Relaxed structures: Im-3m Nb(100) on Pcca BiGaO3(001)

5 cells of Nb(100) on 2 of BiGaO3(001), with [012] along [1-10]; the film is strained by +3.9% and −1.3% in the plane and −1.4% along its normal. The learned potential PET-MAD placed the film on the substrate, for up to three pairs of terminations. DFT then relaxed up to 6 Å on each side of the interface, with the rest of the substrate held and the rest of the film rigid, and the same atoms of each slab alone.

The strained slab of Im-3m Nb(100) alone (Nb35), relaxed in r2SCAN+rVV10:
35
Lattice="5.1431 5.4134 0 -5.1431 5.4134 0 0 0 23.04" pbc="T T F"
Nb 0.347 0.437 6.846
Nb 1.375 3.685 6.846
Nb -1.71 4.767 6.846
Nb 2.404 6.933 6.846
Nb -0.682 8.015 6.846
Nb -0.682 2.602 8.257
Nb 3.433 4.768 8.257
Nb 0.347 5.85 8.257
Nb -2.739 6.933 8.257
Nb 1.375 9.098 8.257
Nb 0.347 0.438 9.886
Nb 1.376 3.686 9.886
Nb -1.71 4.769 9.886
Nb 2.404 6.934 9.886
Nb -0.681 8.017 9.886
Nb -0.679 2.608 11.517
Nb 3.435 4.773 11.517
Nb 0.349 5.856 11.517
Nb -2.736 6.939 11.517
Nb 1.378 9.104 11.517
Nb 0.351 0.443 13.157
Nb 1.38 3.692 13.157
Nb -1.706 4.774 13.157
Nb 2.408 6.939 13.157
Nb -0.678 8.022 13.157
Nb -0.681 2.605 14.805
Nb 3.434 4.77 14.805
Nb 0.348 5.853 14.805
Nb -2.738 6.936 14.805
Nb 1.376 9.101 14.805
Nb 0.347 0.433 16.241
Nb 1.375 3.681 16.241
Nb -1.711 4.764 16.241
Nb 2.404 6.929 16.241
Nb -0.682 8.012 16.241
